Relaxed structures: F-43m CdS(110) on C2/m Ga2O3(100)

3 cells of CdS(110) on 4 of Ga2O3(100), with [001] along [001]; the film is strained by −0.9% and −2.2% in the plane and +1.6% along its normal. The learned potential PET-MAD placed the film on the substrate, for up to three pairs of terminations. DFT then relaxed up to 6 Å on each side of the interface, with the rest of the substrate held and the rest of the film rigid, and the same atoms of each slab alone.

The interface (33 Cd, 64 Ga, 96 O and 33 S atoms), relaxed in r2SCAN+rVV10:
226
Lattice="0 5.807 0 -12.1587 0 0 0 0 60.48" pbc="T T F"
O -10.641 1.219 7.518
O -7.601 1.219 7.518
O -4.562 1.219 7.518
O -1.522 1.219 7.518
O -10.639 4.522 7.536
O -7.599 4.522 7.536
O -4.56 4.522 7.536
O -1.52 4.522 7.536
Ga -9.121 5.777 7.795
Ga -6.081 5.777 7.795
Ga -3.042 5.777 7.795
Ga -0.002 5.777 7.795
Ga -10.639 2.866 8.396
Ga -7.6 2.866 8.396
Ga -4.56 2.866 8.396
Ga -1.52 2.866 8.396
O -9.12 2.854 9.458
O -6.08 2.854 9.458
O -3.04 2.854 9.458
O 0 2.854 9.458
O -9.119 5.8 9.686
O -6.079 5.8 9.686
O -3.04 5.8 9.686
O 0 5.8 9.686
Ga -10.639 5.769 10.7
Ga -7.599 5.769 10.7
Ga -4.559 5.769 10.7
Ga -1.52 5.769 10.7
Ga -9.121 2.958 11.406
Ga -6.081 2.958 11.406
Ga -3.042 2.958 11.406
Ga -0.002 2.958 11.406
O -10.641 4.153 11.541
O -7.601 4.153 11.541
O -4.561 4.153 11.541
O -1.522 4.153 11.541
O -10.64 1.573 11.611
O -7.6 1.573 11.611
O -4.561 1.573 11.611
O -1.521 1.573 11.611
O -9.119 2.749 13.43
O -6.079 2.749 13.43
O -3.04 2.749 13.43
O 0 2.749 13.43
O -9.119 0.141 13.518
O -6.079 0.141 13.518
O -3.04 0.141 13.518
O 0 0.141 13.518
Ga -10.639 1.353 13.598
Ga -7.599 1.353 13.598
Ga -4.559 1.353 13.598
Ga -1.52 1.353 13.598
Ga -9.119 4.341 14.405
Ga -6.079 4.341 14.405
Ga -3.04 4.341 14.405
Ga 0 4.341 14.405
O -10.639 4.299 15.444
O -7.599 4.299 15.444
O -4.559 4.299 15.444
O -1.52 4.299 15.444
O -10.639 1.485 15.528
O -7.599 1.485 15.528
O -4.559 1.485 15.528
O -1.52 1.485 15.528
Ga -9.119 1.442 16.567
Ga -6.079 1.442 16.567
Ga -3.04 1.442 16.567
Ga 0 1.442 16.567
Ga -10.639 4.431 17.374
Ga -7.599 4.431 17.374
Ga -4.559 4.431 17.374
Ga -1.52 4.431 17.374
O -9.119 3.035 17.543
O -6.079 3.035 17.543
O -3.04 3.035 17.543
O 0 3.035 17.543
O -9.119 5.643 17.454
O -6.079 5.643 17.454
O -3.04 5.643 17.454
O 0 5.643 17.454
O -10.639 4.206 19.371
O -7.599 4.206 19.371
O -4.559 4.206 19.371
O -1.52 4.206 19.371
O -10.639 1.599 19.459
O -7.599 1.599 19.459
O -4.559 1.599 19.459
O -1.52 1.599 19.459
Ga -9.119 2.811 19.539
Ga -6.079 2.811 19.539
Ga -3.04 2.811 19.539
Ga 0 2.811 19.539
Ga -10.639 5.799 20.347
Ga -7.599 5.799 20.347
Ga -4.559 5.799 20.347
Ga -1.52 5.799 20.347
O -9.119 5.756 21.386
O -6.079 5.756 21.386
O -3.04 5.756 21.386
O 0 5.756 21.386
O -9.119 2.943 21.469
O -6.079 2.943 21.469
O -3.04 2.943 21.469
O 0 2.943 21.469
Ga -10.639 2.9 22.508
Ga -7.599 2.9 22.508
Ga -4.559 2.9 22.508
Ga -1.52 2.9 22.508
Ga -9.119 0.081 23.316
Ga -6.079 0.081 23.316
Ga -3.04 0.081 23.316
Ga 0 0.081 23.316
O -10.639 1.293 23.396
O -7.599 1.293 23.396
O -4.559 1.293 23.396
O -1.52 1.293 23.396
O -10.639 4.492 23.484
O -7.599 4.492 23.484
O -4.559 4.492 23.484
O -1.52 4.492 23.484
O -3.04 3.068 25.326
O -3.04 5.644 25.28
O -12.122 5.661 25.309
O -6.116 5.662 25.31
O -12.122 3.057 25.37
O -9.119 3.052 25.447
O -6.116 3.057 25.371
Ga -4.576 4.25 25.447
Ga -1.504 4.249 25.446
O -9.118 5.683 25.358
Ga -10.626 4.273 25.498
Ga -7.612 4.273 25.499
Ga -3.041 1.454 26.166
Ga -12.101 1.455 26.254
Ga -6.137 1.455 26.256
Ga -9.119 1.459 26.378
O -4.566 1.431 27.182
O -1.514 1.431 27.179
O -4.58 4.364 27.35
O -1.5 4.364 27.349
O -10.651 1.462 27.402
O -7.588 1.462 27.404
O -10.639 4.362 27.462
O -7.599 4.362 27.464
Ga -3.04 4.322 28.346
Ga -6.048 4.35 28.454
Ga -0.031 4.348 28.452
Ga -9.12 4.37 28.505
Ga -4.506 1.395 29.061
Ga -1.573 1.394 29.056
O -3.039 0.128 29.234
O -3.038 2.692 29.196
O -5.99 0.166 29.349
O -0.09 0.165 29.346
O -9.121 0.174 29.437
Ga -10.693 1.382 29.373
Ga -7.548 1.381 29.375
O -9.122 2.808 29.547
O -5.925 2.775 29.455
O -0.154 2.773 29.451
S -11.018 1.528 31.835
S -7.236 1.528 31.835
S -3.053 1.637 31.881
Cd -5.178 2.917 31.851
Cd -0.922 2.909 31.852
Cd -9.127 3.138 31.887
S -5.089 4.498 33.824
S -1.016 4.497 33.82
Cd -11.162 0.172 33.935
Cd -7.102 0.174 33.936
Cd -3.053 0.194 33.871
S -9.131 4.516 33.937
Cd -5.053 3.118 35.946
Cd -1.055 3.119 35.945
S -11.186 1.606 35.999
S -7.082 1.607 36
S -3.054 1.584 35.997
Cd -9.134 3.055 35.998
Cd -11.16 0.184 38.078
Cd -7.107 0.184 38.078
Cd -3.055 0.184 38.078
S -9.134 4.487 38.078
S -5.081 4.487 38.078
S -1.028 4.487 38.078
S -11.16 1.583 40.185
S -7.107 1.583 40.185
S -3.055 1.583 40.185
Cd -9.134 3.087 40.185
Cd -5.081 3.087 40.185
Cd -1.028 3.087 40.185
Cd -11.16 0.184 42.291
Cd -7.107 0.184 42.291
Cd -3.055 0.184 42.291
S -9.134 4.487 42.291
S -5.081 4.487 42.291
S -1.028 4.487 42.291
S -11.16 1.583 44.397
S -7.107 1.583 44.397
S -3.055 1.583 44.397
Cd -9.134 3.087 44.398
Cd -5.081 3.087 44.398
Cd -1.028 3.087 44.398
Cd -11.16 0.184 46.504
Cd -7.107 0.184 46.504
Cd -3.055 0.184 46.504
S -9.134 4.487 46.504
S -5.081 4.487 46.504
S -1.028 4.487 46.504
Cd -9.13 3.036 48.548
Cd -5.077 3.036 48.548
Cd -1.024 3.036 48.548
S -11.156 1.534 48.646
S -7.103 1.534 48.646
S -3.05 1.534 48.646
S -9.129 4.473 50.635
S -5.076 4.473 50.635
S -1.023 4.473 50.635
Cd -11.156 0.161 50.825
Cd -7.103 0.161 50.825
Cd -3.05 0.161 50.825
Cd -9.127 2.645 52.296
Cd -5.074 2.645 52.296
Cd -1.022 2.645 52.296
S -11.153 1.449 52.97
S -7.1 1.449 52.97
S -3.047 1.449 52.97

The strained slab of F-43m CdS(110) alone (33 Cd and 33 S atoms), relaxed in r2SCAN+rVV10:
66
Lattice="0 5.807 0 -12.1587 0 0 0 0 34.56" pbc="T T F"
S -11.164 1.443 6.601
S -7.112 1.443 6.601
S -3.059 1.443 6.6
Cd -9.138 2.641 7.272
Cd -5.086 2.641 7.272
Cd -1.033 2.641 7.273
Cd -11.165 0.158 8.746
Cd -7.112 0.158 8.746
Cd -3.059 0.158 8.746
S -9.139 4.468 8.935
S -5.086 4.468 8.935
S -1.033 4.468 8.935
S -11.166 1.527 10.93
S -7.113 1.527 10.93
S -3.06 1.527 10.93
Cd -9.14 3.029 11.019
Cd -5.087 3.029 11.019
Cd -1.034 3.029 11.019
Cd -11.167 0.173 13.068
Cd -7.114 0.173 13.068
Cd -3.061 0.173 13.068
S -9.14 4.476 13.068
S -5.088 4.476 13.068
S -1.035 4.476 13.068
S -11.167 1.573 15.174
S -7.114 1.573 15.174
S -3.061 1.573 15.174
Cd -9.14 3.077 15.174
Cd -5.088 3.077 15.174
Cd -1.035 3.077 15.174
Cd -11.167 0.173 17.28
Cd -7.114 0.173 17.28
Cd -3.061 0.173 17.28
S -9.14 4.476 17.28
S -5.088 4.476 17.28
S -1.035 4.476 17.28
S -11.167 1.573 19.387
S -7.114 1.573 19.387
S -3.061 1.573 19.387
Cd -9.14 3.077 19.387
Cd -5.088 3.077 19.387
Cd -1.035 3.077 19.387
Cd -11.167 0.173 21.493
Cd -7.114 0.173 21.493
Cd -3.061 0.173 21.493
S -9.14 4.476 21.493
S -5.088 4.476 21.493
S -1.035 4.476 21.493
Cd -9.137 3.025 23.537
Cd -5.084 3.025 23.537
Cd -1.031 3.025 23.537
S -11.163 1.524 23.635
S -7.11 1.524 23.635
S -3.057 1.524 23.635
S -9.135 4.462 25.624
S -5.083 4.462 25.624
S -1.03 4.462 25.624
Cd -11.162 0.15 25.814
Cd -7.109 0.15 25.814
Cd -3.057 0.15 25.814
Cd -9.134 2.635 27.286
Cd -5.081 2.635 27.286
Cd -1.028 2.635 27.286
S -11.16 1.438 27.96
S -7.107 1.438 27.96
S -3.054 1.438 27.96
